Relaxed crystal structures

Ba3SnN (Pm-3m), relaxed in r2SCAN:
{"group": "Pm-3m", "cell": {"a": 5.534}, "sites": [["Ba", "3c", 0, 0.5, 0.5], ["Sn", "1a", 0, 0, 0], ["N", "1b", 0.5, 0.5, 0.5]]}

Ba3GeN (Pnma), relaxed in r2SCAN:
{"group": "Pnma", "cell": {"a": 7.673, "b": 10.952, "c": 7.625}, "sites": [["Ba", "4c", 0.4883, 0.25, 0.071], ["Ba", "8d", 0.2806, 0.036, 0.7182], ["Ge", "4c", 0.0294, 0.25, 0.9908], ["N", "4b", 0, 0, 0.5]]}

La3GeN (Pnma), relaxed in r2SCAN:
{"group": "Pnma", "cell": {"a": 7.29, "b": 10.312, "c": 6.819}, "sites": [["La", "4c", 0.4869, 0.25, 0.076], ["La", "8d", 0.3103, 0.0351, 0.6845], ["Ge", "4c", 0.0768, 0.25, 0.9614], ["N", "4b", 0, 0, 0.5]]}

La3NiN (Pnma), relaxed in r2SCAN:
{"group": "Pnma", "cell": {"a": 7.033, "b": 9.976, "c": 6.752}, "sites": [["La", "4c", 0.4497, 0.25, 0.1066], ["La", "8d", 0.3142, 0.0579, 0.6872], ["Ni", "4c", 0.0757, 0.25, 0.9724], ["N", "4b", 0, 0, 0.5]]}

La3NiN (Pnma), relaxed in PBEsol:
{"group": "Pnma", "cell": {"a": 6.98, "b": 9.853, "c": 6.573}, "sites": [["La", "4c", 0.4554, 0.25, 0.1133], ["La", "8d", 0.3147, 0.0587, 0.6855], ["Ni", "4c", 0.0856, 0.25, 0.9632], ["N", "4b", 0, 0, 0.5]]}

La3RuN (Pnma), relaxed in r2SCAN:
{"group": "Pnma", "cell": {"a": 7.059, "b": 9.731, "c": 6.936}, "sites": [["La", "4c", 0.4401, 0.25, 0.0952], ["La", "8d", 0.3175, 0.0554, 0.6832], ["Ru", "4c", 0.0645, 0.25, 0.9741], ["N", "4b", 0, 0, 0.5]]}

La3PdN (Pnma), relaxed in r2SCAN:
{"group": "Pnma", "cell": {"a": 7.189, "b": 10.043, "c": 6.904}, "sites": [["La", "4c", 0.4653, 0.25, 0.0989], ["La", "8d", 0.3036, 0.0513, 0.6935], ["Pd", "4c", 0.0666, 0.25, 0.9713], ["N", "4b", 0, 0, 0.5]]}

La3CoN (Pnma), relaxed in r2SCAN:
{"group": "Pnma", "cell": {"a": 7.035, "b": 9.806, "c": 6.829}, "sites": [["La", "4c", 0.436, 0.25, 0.1007], ["La", "8d", 0.3175, 0.0567, 0.6843], ["Co", "4c", 0.0809, 0.25, 0.9788], ["N", "4b", 0, 0, 0.5]]}
